Relaxed crystal structures

Cu2ZnGeTe4 (I-42m), relaxed in HSEsol:
{"group": "I-42m", "cell": {"a": 5.972, "c": 11.891}, "sites": [["Cu", "4d", 0, 0.5, 0.25], ["Zn", "2a", 0, 0, 0], ["Ge", "2b", 0, 0, 0.5], ["Te", "8i", 0.2464, 0.2464, 0.3688]]}

Cu2ZnGeSe4 (I-4), relaxed in HSEsol:
{"group": "I-4", "cell": {"a": 5.566, "c": 11.008}, "sites": [["Cu", "2a", 0, 0, 0], ["Cu", "2c", 0, 0.5, 0.25], ["Zn", "2d", 0, 0.5, 0.75], ["Ge", "2b", 0, 0, 0.5], ["Se", "8g", 0.2496, 0.2567, 0.1237]]}

Cu2ZnSiPo4 (I-4), relaxed in HSEsol:
{"group": "I-4", "cell": {"a": 6.171, "c": 12.163}, "sites": [["Cu", "2a", 0, 0, 0], ["Cu", "2c", 0, 0.5, 0.25], ["Zn", "2d", 0, 0.5, 0.75], ["Si", "2b", 0, 0, 0.5], ["Po", "8g", 0.2465, 0.2576, 0.1242]]}

Cu2ZnGeSe4 (P-42m), relaxed in HSEsol:
{"group": "P-42m", "cell": {"a": 5.521, "c": 5.586}, "sites": [["Cu", "2f", 0.5, 0, 0.5], ["Zn", "1a", 0, 0, 0], ["Ge", "1d", 0.5, 0.5, 0], ["Se", "4n", 0.2544, 0.2544, 0.2538]]}

Cu2ZnGeSe4 (I-42m), relaxed in HSEsol:
{"group": "I-42m", "cell": {"a": 5.534, "c": 11.128}, "sites": [["Cu", "4d", 0, 0.5, 0.25], ["Zn", "2a", 0, 0, 0], ["Ge", "2b", 0, 0, 0.5], ["Se", "8i", 0.2431, 0.2431, 0.3723]]}
